Relaxed structures from a DFT study of SiClCH3 adsorbed on Si-terminated PtSi(011) (axes b < a < c)

They can include metastable forms and reference structures, such as a clean host or a free molecule. Learned potentials proposed many of the starting structures, and made any amorphous part.

A slab (CClH3Pt48Si49), relaxed in rev-vdW-DF2 with the first 48 atoms held:
102
Lattice="13.2958 0 0 -5.9615 11.8844 0 0 0 25" pbc="T T F"
Si 6.135 1.099 6
Si 12.101 1.52 6
Si 1.321 4.07 6
Si 7.286 4.491 6
Si -3.494 7.041 6
Si 2.472 7.462 6
Si 4.988 10.012 6
Si -2.342 10.433 6
Pt 3.877 0.831 6.859
Pt 8.06 2.352 6.859
Pt -0.938 3.802 6.859
Pt 3.245 5.323 6.859
Pt 7.544 6.773 6.859
Pt -1.569 8.294 6.859
Pt 2.729 9.744 6.859
Pt 6.912 11.265 6.859
Pt 10.164 0.376 7.21
Pt 1.167 1.826 7.21
Pt 5.35 3.347 7.21
Pt 9.648 4.797 7.21
Pt 0.535 6.318 7.21
Pt 4.834 7.768 7.21
Pt -4.279 9.289 7.21
Pt 0.019 10.739 7.21
Si 7.906 0.108 8.069
Si 10.422 2.658 8.069
Si 3.091 3.079 8.069
Si 5.607 5.629 8.069
Si -1.723 6.051 8.069
Si 0.793 8.601 8.069
Si 6.758 9.022 8.069
Si -4.021 11.572 8.069
Si 4.608 0.151 9.099
Si 7.124 2.701 9.099
Si -0.206 3.122 9.099
Si 2.31 5.672 9.099
Si 8.275 6.093 9.099
Si -2.505 8.643 9.099
Si 3.461 9.065 9.099
Si 5.977 11.615 9.099
Pt 0.567 0.984 9.958
Pt 4.866 2.433 9.958
Pt 9.049 3.955 9.958
Pt 0.051 5.405 9.958
Pt 4.234 6.926 9.958
Pt 8.533 8.376 9.958
Pt -0.58 9.897 9.958
Pt 3.719 11.347 9.958
Pt 6.942 0.503 10.234
Pt 11.171 1.96 10.294
Pt 2.139 3.448 10.267
Pt 6.36 4.938 10.265
Pt -2.673 6.417 10.269
Pt 1.536 7.892 10.255
Pt 5.812 9.383 10.255
Pt -3.27 10.877 10.259
Si 1.711 10.22 11.02
Si 2.836 1.301 11.111
Si 8.943 1.639 11.134
Si -1.97 4.272 11.13
Si 4.131 4.605 11.125
Si 6.525 7.238 11.111
Si 7.796 10.553 11.125
Si -0.692 7.575 11.161
Si -0.475 1.224 12.306
Si 5.528 1.666 12.267
Si 8.074 4.199 12.297
Si 0.697 4.619 12.302
Si 3.233 7.113 12.263
Si 9.232 7.597 12.301
Si -1.596 10.132 12.306
Si 4.389 10.554 12.29
Pt 0.396 11.355 12.894
Pt 1.527 2.431 13.036
Pt 5.738 3.95 13.049
Pt 5.217 8.351 13.009
Pt 2.448 9.288 13.037
Pt 10.046 5.429 13.059
Pt 0.884 6.908 13.095
Pt -3.908 9.898 13.066
Pt 3.567 0.435 13.184
Pt 10.496 0.921 13.165
Pt 7.851 1.915 13.217
Pt -1.265 3.381 13.217
Pt 3.019 4.86 13.21
Pt 7.258 6.364 13.193
Pt 6.685 10.814 13.207
Pt -1.754 7.895 13.298
Si 1.288 0.186 14.162
Si 3.811 2.713 14.164
Si 9.761 3.156 14.186
Si -0.994 5.682 14.176
Si 4.973 6.105 14.152
Si 7.469 8.651 14.154
Si 0.269 9.182 14.175
Si 2.525 11.553 14.152
Si 1.338 10.431 15.938
H 5.63 0.322 16.385
C 0.3 11.563 17.015
Cl 2.49 9.236 17.206
H 6.913 0.309 17.639
H -0.342 10.959 17.674

A slab (CClH3Pt48Si49), relaxed in rev-vdW-DF2 with the first 48 atoms held:
102
Lattice="13.2958 0 0 -5.9615 11.8844 0 0 0 25" pbc="T T F"
Si 6.135 1.099 6
Si 12.101 1.52 6
Si 1.321 4.07 6
Si 7.286 4.491 6
Si -3.494 7.041 6
Si 2.472 7.462 6
Si 4.988 10.012 6
Si -2.342 10.433 6
Pt 3.877 0.831 6.859
Pt 8.06 2.352 6.859
Pt -0.938 3.802 6.859
Pt 3.245 5.323 6.859
Pt 7.544 6.773 6.859
Pt -1.569 8.294 6.859
Pt 2.729 9.744 6.859
Pt 6.912 11.265 6.859
Pt 10.164 0.376 7.21
Pt 1.167 1.826 7.21
Pt 5.35 3.347 7.21
Pt 9.648 4.797 7.21
Pt 0.535 6.318 7.21
Pt 4.834 7.768 7.21
Pt -4.279 9.289 7.21
Pt 0.019 10.739 7.21
Si 7.906 0.108 8.069
Si 10.422 2.658 8.069
Si 3.091 3.079 8.069
Si 5.607 5.629 8.069
Si -1.723 6.051 8.069
Si 0.793 8.601 8.069
Si 6.758 9.022 8.069
Si -4.021 11.572 8.069
Si 4.608 0.151 9.099
Si 7.124 2.701 9.099
Si -0.206 3.122 9.099
Si 2.31 5.672 9.099
Si 8.275 6.093 9.099
Si -2.505 8.643 9.099
Si 3.461 9.065 9.099
Si 5.977 11.615 9.099
Pt 0.567 0.984 9.958
Pt 4.866 2.433 9.958
Pt 9.049 3.955 9.958
Pt 0.051 5.405 9.958
Pt 4.234 6.926 9.958
Pt 8.533 8.376 9.958
Pt -0.58 9.897 9.958
Pt 3.719 11.347 9.958
Pt 1.578 7.916 10.234
Pt 6.945 0.465 10.293
Pt 11.175 1.974 10.269
Pt 2.133 3.439 10.259
Pt 6.364 4.943 10.267
Pt -2.69 6.397 10.255
Pt 5.803 9.384 10.265
Pt -3.274 10.888 10.255
Si -0.688 7.597 11.02
Si 2.844 1.301 11.125
Si 8.943 1.64 11.13
Si 4.132 4.603 11.111
Si 6.505 7.243 11.125
Si 1.696 10.215 11.134
Si 7.785 10.563 11.111
Si -1.973 4.263 11.161
Si -0.442 1.259 12.301
Si 5.548 1.61 12.306
Si 8.057 4.18 12.302
Si 0.716 4.602 12.306
Si 3.252 7.174 12.267
Si 9.15 7.565 12.263
Si -1.589 10.141 12.29
Si 4.374 10.585 12.297
Pt 0.917 6.931 12.894
Pt 5.729 3.94 13.036
Pt -1.85 7.838 13.037
Pt 5.199 8.386 13.049
Pt -3.93 9.893 13.009
Pt 10.551 1.015 13.058
Pt 1.544 2.431 13.066
Pt 10.019 5.374 13.094
Pt 3.575 0.425 13.207
Pt 7.83 1.871 13.217
Pt 3.03 4.869 13.184
Pt 7.231 6.363 13.21
Pt 2.433 9.362 13.217
Pt 6.675 10.827 13.193
Pt 0.358 11.28 13.165
Pt -1.212 3.457 13.299
Si 1.29 0.156 14.155
Si 3.829 2.72 14.162
Si 9.765 3.145 14.176
Si -0.969 5.842 14.174
Si 4.957 6.109 14.164
Si 7.468 8.668 14.152
Si 0.141 8.922 14.153
Si 2.685 11.626 14.187
Si -0.334 7.357 15.937
H 1.998 6.655 16.395
C 1.138 6.935 17.021
Cl -1.924 7.855 17.198
H 1.41 7.8 17.644
H 0.881 6.091 17.68

A slab (CClH3Pt48Si49), relaxed in rev-vdW-DF2 with the first 48 atoms held:
102
Lattice="13.2958 0 0 -5.9615 11.8844 0 0 0 25" pbc="T T F"
Si 6.135 1.099 6
Si 12.101 1.52 6
Si 1.321 4.07 6
Si 7.286 4.491 6
Si -3.494 7.041 6
Si 2.472 7.462 6
Si 4.988 10.012 6
Si -2.342 10.433 6
Pt 3.877 0.831 6.859
Pt 8.06 2.352 6.859
Pt -0.938 3.802 6.859
Pt 3.245 5.323 6.859
Pt 7.544 6.773 6.859
Pt -1.569 8.294 6.859
Pt 2.729 9.744 6.859
Pt 6.912 11.265 6.859
Pt 10.164 0.376 7.21
Pt 1.167 1.826 7.21
Pt 5.35 3.347 7.21
Pt 9.648 4.797 7.21
Pt 0.535 6.318 7.21
Pt 4.834 7.768 7.21
Pt -4.279 9.289 7.21
Pt 0.019 10.739 7.21
Si 7.906 0.108 8.069
Si 10.422 2.658 8.069
Si 3.091 3.079 8.069
Si 5.607 5.629 8.069
Si -1.723 6.051 8.069
Si 0.793 8.601 8.069
Si 6.758 9.022 8.069
Si -4.021 11.572 8.069
Si 4.608 0.151 9.099
Si 7.124 2.701 9.099
Si -0.206 3.122 9.099
Si 2.31 5.672 9.099
Si 8.275 6.093 9.099
Si -2.505 8.643 9.099
Si 3.461 9.065 9.099
Si 5.977 11.615 9.099
Pt 0.567 0.984 9.958
Pt 4.866 2.433 9.958
Pt 9.049 3.955 9.958
Pt 0.051 5.405 9.958
Pt 4.234 6.926 9.958
Pt 8.533 8.376 9.958
Pt -0.58 9.897 9.958
Pt 3.719 11.347 9.958
Pt 5.796 9.419 10.229
Pt 6.953 0.476 10.267
Pt 11.175 1.966 10.265
Pt 2.141 3.446 10.269
Pt 6.351 4.923 10.261
Pt -2.671 6.412 10.256
Pt 1.543 7.905 10.259
Pt -3.272 10.872 10.294
Si 6.526 7.251 11.02
Si 2.843 1.3 11.13
Si 8.945 1.635 11.124
Si -1.958 4.268 11.11
Si -0.688 7.582 11.125
Si 1.688 10.213 11.111
Si 7.797 10.552 11.135
Si 4.122 4.604 11.162
Si -0.412 1.224 12.297
Si 5.507 1.648 12.302
Si 8.046 4.141 12.261
Si 0.748 4.625 12.3
Si 3.214 7.158 12.306
Si 9.195 7.581 12.293
Si -1.628 10.136 12.307
Si 4.379 10.577 12.269
Pt 5.209 8.377 12.88
Pt 10.548 0.978 13.048
Pt 10.029 5.377 13.011
Pt 7.258 6.31 13.039
Pt 0.374 11.344 13.036
Pt 1.559 2.456 13.058
Pt 5.697 3.932 13.102
Pt 0.902 6.926 13.064
Pt 3.545 0.409 13.218
Pt 7.829 1.889 13.207
Pt -1.226 3.391 13.191
Pt -1.802 7.841 13.207
Pt 2.416 9.347 13.184
Pt -3.951 9.83 13.172
Pt 6.702 10.823 13.215
Pt 3.059 4.922 13.298
Si 1.275 0.182 14.186
Si 3.815 2.709 14.178
Si 9.786 3.131 14.156
Si -1.014 5.678 14.153
Si 5.081 6.214 14.176
Si 7.321 8.574 14.164
Si 0.136 9.097 14.16
Si 2.662 11.626 14.156
Si 6.208 7.387 15.956
H 7.873 5.67 16.593
Cl 5.015 8.677 17.089
C 7.214 6.352 17.151
H 6.546 5.761 17.795
H 7.829 7.005 17.79

A slab (CClH3Pt48Si49), relaxed in rev-vdW-DF2 with the first 48 atoms held:
102
Lattice="13.2958 0 0 -5.9615 11.8844 0 0 0 25" pbc="T T F"
Si 6.135 1.099 6
Si 12.101 1.52 6
Si 1.321 4.07 6
Si 7.286 4.491 6
Si -3.494 7.041 6
Si 2.472 7.462 6
Si 4.988 10.012 6
Si -2.342 10.433 6
Pt 3.877 0.831 6.859
Pt 8.06 2.352 6.859
Pt -0.938 3.802 6.859
Pt 3.245 5.323 6.859
Pt 7.544 6.773 6.859
Pt -1.569 8.294 6.859
Pt 2.729 9.744 6.859
Pt 6.912 11.265 6.859
Pt 10.164 0.376 7.21
Pt 1.167 1.826 7.21
Pt 5.35 3.347 7.21
Pt 9.648 4.797 7.21
Pt 0.535 6.318 7.21
Pt 4.834 7.768 7.21
Pt -4.279 9.289 7.21
Pt 0.019 10.739 7.21
Si 7.906 0.108 8.069
Si 10.422 2.658 8.069
Si 3.091 3.079 8.069
Si 5.607 5.629 8.069
Si -1.723 6.051 8.069
Si 0.793 8.601 8.069
Si 6.758 9.022 8.069
Si -4.021 11.572 8.069
Si 4.608 0.151 9.099
Si 7.124 2.701 9.099
Si -0.206 3.122 9.099
Si 2.31 5.672 9.099
Si 8.275 6.093 9.099
Si -2.505 8.643 9.099
Si 3.461 9.065 9.099
Si 5.977 11.615 9.099
Pt 0.567 0.984 9.958
Pt 4.866 2.433 9.958
Pt 9.049 3.955 9.958
Pt 0.051 5.405 9.958
Pt 4.234 6.926 9.958
Pt 8.533 8.376 9.958
Pt -0.58 9.897 9.958
Pt 3.719 11.347 9.958
Pt 11.208 1.976 10.229
Pt 6.941 0.457 10.261
Pt 2.135 3.442 10.265
Pt 6.356 4.944 10.256
Pt -2.684 6.407 10.294
Pt 1.546 7.916 10.269
Pt 5.801 9.381 10.259
Pt -3.266 10.885 10.267
Si 8.943 1.657 11.02
Si 2.838 1.301 11.124
Si -1.972 4.273 11.135
Si 4.119 4.62 11.11
Si 6.511 7.241 11.125
Si -0.686 7.581 11.13
Si 7.798 10.545 11.111
Si 1.693 10.206 11.162
Si -0.417 1.228 12.269
Si 5.482 1.62 12.261
Si 8.041 4.19 12.293
Si 0.705 4.637 12.297
Si 3.224 7.199 12.3
Si 9.217 7.546 12.307
Si -1.57 10.117 12.302
Si 4.384 10.539 12.306
Pt 10.54 0.984 12.88
Pt 7.774 1.888 13.039
Pt 1.533 2.439 13.048
Pt 5.698 3.947 13.011
Pt -3.898 9.877 13.036
Pt 0.922 6.951 13.058
Pt 5.213 8.369 13.064
Pt 0.387 11.311 13.103
Pt 3.566 0.417 13.207
Pt -1.239 3.416 13.216
Pt 3.008 4.881 13.191
Pt 9.984 5.332 13.172
Pt 7.243 6.362 13.207
Pt -1.798 7.809 13.218
Pt 6.698 10.807 13.184
Pt 2.454 9.397 13.298
Si 1.291 0.164 14.156
Si 3.799 2.723 14.156
Si 9.769 2.96 14.164
Si -0.983 5.677 14.186
Si 4.957 6.096 14.153
Si 7.496 8.657 14.16
Si 0.137 9.081 14.178
Si 2.702 11.784 14.176
Si 9.206 1.432 15.956
H 6.924 2.146 16.591
Cl 10.894 0.944 17.09
C 7.829 1.868 17.151
H 7.602 1.009 17.8
H 8.136 2.714 17.784

A slab (CClH3Pt48Si49), relaxed in rev-vdW-DF2 with the first 48 atoms held:
102
Lattice="13.2958 0 0 -5.9615 11.8844 0 0 0 25" pbc="T T F"
Si 6.135 1.099 6
Si 12.101 1.52 6
Si 1.321 4.07 6
Si 7.286 4.491 6
Si -3.494 7.041 6
Si 2.472 7.462 6
Si 4.988 10.012 6
Si -2.342 10.433 6
Pt 3.877 0.831 6.859
Pt 8.06 2.352 6.859
Pt -0.938 3.802 6.859
Pt 3.245 5.323 6.859
Pt 7.544 6.773 6.859
Pt -1.569 8.294 6.859
Pt 2.729 9.744 6.859
Pt 6.912 11.265 6.859
Pt 10.164 0.376 7.21
Pt 1.167 1.826 7.21
Pt 5.35 3.347 7.21
Pt 9.648 4.797 7.21
Pt 0.535 6.318 7.21
Pt 4.834 7.768 7.21
Pt -4.279 9.289 7.21
Pt 0.019 10.739 7.21
Si 7.906 0.108 8.069
Si 10.422 2.658 8.069
Si 3.091 3.079 8.069
Si 5.607 5.629 8.069
Si -1.723 6.051 8.069
Si 0.793 8.601 8.069
Si 6.758 9.022 8.069
Si -4.021 11.572 8.069
Si 4.608 0.151 9.099
Si 7.124 2.701 9.099
Si -0.206 3.122 9.099
Si 2.31 5.672 9.099
Si 8.275 6.093 9.099
Si -2.505 8.643 9.099
Si 3.461 9.065 9.099
Si 5.977 11.615 9.099
Pt 0.567 0.984 9.958
Pt 4.866 2.433 9.958
Pt 9.049 3.955 9.958
Pt 0.051 5.405 9.958
Pt 4.234 6.926 9.958
Pt 8.533 8.376 9.958
Pt -0.58 9.897 9.958
Pt 3.719 11.347 9.958
Pt -3.267 10.894 10.23
Pt 6.958 0.467 10.276
Pt 11.177 1.962 10.255
Pt 2.139 3.448 10.265
Pt 6.361 4.944 10.262
Pt -2.656 6.422 10.283
Pt 1.538 7.913 10.26
Pt 5.8 9.392 10.288
Si 2.857 1.302 11.115
Si 8.958 1.624 11.13
Si -1.943 4.26 11.12
Si 4.132 4.609 11.122
Si 6.488 7.247 11.123
Si 1.718 10.206 11.122
Si 7.781 10.581 11.115
Si -0.696 7.599 11.221
Si 9.238 7.542 12.208
Si -0.411 1.204 12.309
Si 5.566 1.623 12.293
Si 8.057 4.153 12.278
Si 0.737 4.617 12.287
Si 3.271 7.163 12.307
Si -1.529 10.098 12.281
Si 4.45 10.521 12.306
Pt -3.846 9.904 12.888
Pt 10.578 0.952 13.037
Pt 1.571 2.422 13.04
Pt 5.743 3.939 13.025
Pt 10.036 5.349 12.991
Pt 0.902 6.939 13.036
Pt 5.257 8.328 13.142
Pt 0.427 11.305 13.067
Pt 3.618 0.425 13.186
Pt 7.861 1.863 13.215
Pt -1.204 3.394 13.212
Pt 3.037 4.867 13.204
Pt 7.273 6.345 13.161
Pt 2.482 9.334 13.203
Pt 6.762 10.778 13.267
Pt -1.884 7.829 13.527
Si 1.346 0.163 14.125
Si 9.803 3.124 14.147
Si 3.844 2.712 14.177
Si -0.941 5.662 14.236
Si 4.994 6.076 14.167
Si 7.648 8.617 14.155
Si 0.182 9.078 14.164
Si 2.722 11.616 14.202
Si -3.536 8.185 15.338
H -2.717 10.423 16.081
Cl 9.459 6.47 16.542
C -3.041 9.502 16.585
H -2.209 9.109 17.189
H -3.883 9.727 17.258
